Relaxed surfaces of BiIn2Se4I (Pnma)

Miller indices refer to the conventional cell with roughly a = 14.2 Å, b = 4.2 Å, c = 17.3 Å. A slab's termination, or an adsorbate's site, needn't be the most stable one. Unless it was free, the lattice is the bulk crystal's, which may come from another functional.

A (001) slab (4 Bi, 4 I, 8 In and 16 Se atoms), relaxed in r2SCAN+rVV10:
32
Lattice="4.1017 0 0 0 13.7061 0 0 0 30.359" pbc="T T F"
I 3.076 12.879 7.218
Se 1.025 3.042 8.227
In 3.076 1.439 8.624
Se 3.076 9.254 8.56
Bi 1.025 7.398 9.188
Se 3.076 5.381 10.329
Se 1.025 12.163 10.661
In 1.025 3.289 10.942
In 3.076 10.426 10.959
Se 3.076 1.555 11.259
Se 1.025 8.339 11.673
Bi 3.076 6.291 12.881
In 1.025 12.246 13.27
Se 1.025 4.413 13.375
Se 3.076 10.684 13.718
I 1.025 0.849 14.727
I 1.025 7.702 15.632
Se 3.076 3.831 16.641
Se 1.025 11.266 16.984
In 1.025 5.393 17.089
Bi 3.076 13.144 17.478
Se 1.025 1.486 18.686
Se 3.076 8.408 19.1
In 3.076 3.573 19.4
In 1.025 10.142 19.417
Se 1.025 5.31 19.698
Se 3.076 12.234 20.03
Bi 1.025 0.545 21.171
In 3.076 8.292 21.735
Se 3.076 2.401 21.799
Se 1.025 9.895 22.132
I 3.076 6.026 23.141

A (102) slab (8 Bi, 8 I, 16 In and 32 Se atoms), relaxed in r2SCAN+rVV10:
64
Lattice="4.1017 0 0 0 32.1612 0 0 0 28.907" pbc="T T F"
Se 1.027 19.304 6.994
I 3.071 4.897 7.612
Se 3.079 15.786 7.558
Se 3.259 31.867 7.968
Bi 3.079 20.701 8.393
Se 1.033 28.324 8.508
In 1.028 17.198 8.626
Se 3.084 25.235 9.718
Bi 3.106 29.787 9.669
In 3.062 1.404 9.802
In 3.075 6.446 9.809
In 3.078 14.506 9.84
I 3.076 11.78 9.864
Se 1.025 8.066 10.11
Se 3.078 18.736 10.178
Se 1.027 22.043 10.281
Se 1.018 2.969 10.376
In 1.033 26.502 10.777
Se 1.027 15.682 10.95
In 3.085 23.685 11.949
Bi 1.028 20.08 12.129
Se 3.077 5.435 12.238
Se 3.058 0.113 12.251
I 1.016 28.826 12.396
In 1.008 1.685 12.684
In 1.025 7.153 12.695
Bi 1.025 11.621 13.046
Se 1.034 24.958 13.038
Se 3.074 9.267 13.12
Se 3.075 13.52 13.476
Se 3.079 21.466 13.472
I 3.077 17.405 13.861
I 1.013 3.094 14.988
Se 1.024 6.98 15.373
Se 1.017 31.194 15.376
Se 1.024 11.233 15.729
Bi 3.075 8.878 15.804
Se 3.068 27.701 15.81
In 3.076 13.346 16.154
In 3.075 18.815 16.166
I 3.073 23.834 16.452
Se 1.025 15.064 16.611
Se 1.024 20.386 16.598
Bi 3.068 0.419 16.72
In 1.017 28.975 16.898
Se 3.069 4.817 17.899
In 3.07 26.158 18.071
Se 3.076 17.531 18.474
Se 3.069 30.617 18.567
Se 1.018 1.763 18.671
Se 3.075 12.434 18.74
In 1.018 5.993 19.009
I 1.02 8.719 18.985
In 1.024 14.055 19.04
In 1.025 19.097 19.048
Se 1.019 27.425 19.13
Bi 1.023 22.873 19.181
In 3.068 3.301 20.223
Se 3.072 24.337 20.341
Bi 1.018 31.958 20.455
Se 1.036 20.794 20.89
I 1.025 15.602 21.237
Se 1.017 4.712 21.291
Se 3.069 1.194 21.854
